Relaxed crystal structures

Sr3MoN4 (C2/c), relaxed in HSE06:
{"group": "C2/c", "cell": {"a": 17.838, "b": 10.282, "c": 9.887, "beta": 98.01}, "sites": [["Sr", "4e", 0, 0.0155, 0.25], ["Sr", "8f", 0.0211, 0.3392, 0.5873], ["Sr", "8f", 0.1544, 0.2345, 0.0995], ["Sr", "8f", 0.1773, 0.1285, 0.4538], ["Sr", "8f", 0.1853, 0.4645, 0.7976], ["Mo", "4e", 0, 0.335, 0.25], ["Mo", "8f", 0.1755, 0.1477, 0.7879], ["N", "8f", 0.0504, 0.2237, 0.3771], ["N", "8f", 0.0646, 0.4336, 0.1573], ["N", "8f", 0.0984, 0.2537, 0.8357], ["N", "8f", 0.1391, 0.0029, 0.6927], ["N", "8f", 0.2344, 0.246, 0.6843], ["N", "8f", 0.2387, 0.0945, 0.9423]]}

La6Ge3N2 (I4/mmm), relaxed in HSE06:
{"group": "I4/mmm", "cell": {"a": 4.892, "c": 25.033}, "sites": [["La", "4e", 0, 0, 0.3011], ["La", "8g", 0, 0.5, 0.0841], ["Ge", "2a", 0, 0, 0], ["Ge", "4e", 0, 0, 0.1727], ["N", "4e", 0, 0, 0.3939]]}

Mg4CdTe5 (P3m1), relaxed in HSE06:
{"group": "P3m1", "cell": {"a": 4.591, "c": 37.382}, "sites": [["Mg", "1a", 0, 0, 0], ["Mg", "1a", 0, 0, 0.1989], ["Mg", "1a", 0, 0, 0.3979], ["Mg", "1a", 0, 0, 0.5997], ["Mg", "1a", 0, 0, 0.8013], ["Mg", "1b", "1/3", "2/3", 0.0995], ["Mg", "1b", "1/3", "2/3", 0.2984], ["Mg", "1b", "1/3", "2/3", 0.9005], ["Cd", "1b", "1/3", "2/3", 0.4979], ["Cd", "1b", "1/3", "2/3", 0.6995], ["Te", "1a", 0, 0, 0.1239], ["Te", "1a", 0, 0, 0.3228], ["Te", "1a", 0, 0, 0.5246], ["Te", "1a", 0, 0, 0.7262], ["Te", "1a", 0, 0, 0.925], ["Te", "1b", "1/3", "2/3", 0.0244], ["Te", "1b", "1/3", "2/3", 0.2234], ["Te", "1b", "1/3", "2/3", 0.4219], ["Te", "1b", "1/3", "2/3", 0.6235], ["Te", "1b", "1/3", "2/3", 0.8255]]}

Mg4CdTe5 (I-4), relaxed in HSE06:
{"group": "I-4", "cell": {"a": 10.249, "c": 6.483}, "sites": [["Cd", "2a", 0, 0, 0], ["Mg", "8g", 0.4002, 0.8008, 0.0007], ["Te", "8g", 0.1014, 0.2025, 0.2537], ["Te", "2d", 0, 0.5, 0.75]]}

NdSiBr (P-3m1), relaxed in HSE06:
{"group": "P-3m1", "cell": {"a": 4.111, "c": 11.678}, "sites": [["Nd", "2c", 0, 0, 0.1711], ["Si", "2d", "1/3", "2/3", 0.0068], ["Br", "2d", "1/3", "2/3", 0.668]]}

LiPrO2 (P21/c), relaxed in HSE06:
{"group": "P2_1/c", "cell": {"a": 5.798, "b": 6.127, "c": 5.824, "beta": 102.22}, "sites": [["Li", "4e", 0.1646, 0.1413, 0.1905], ["Pr", "4e", 0.2984, 0.5697, 0.1981], ["O", "4e", 0.0735, 0.631, 0.7975], ["O", "4e", 0.4098, 0.2385, 0.9845]]}

Sc2OSe2 (Pnma), relaxed in HSE06:
{"group": "Pnma", "cell": {"a": 16.818, "b": 3.744, "c": 6.256}, "sites": [["Sc", "4c", 0.0387, 0.75, 0.1854], ["Sc", "4c", 0.1588, 0.25, 0.8513], ["O", "4c", 0.0557, 0.25, 0.0339], ["Se", "4c", 0.921, 0.25, 0.3856], ["Se", "4c", 0.2047, 0.75, 0.1163]]}
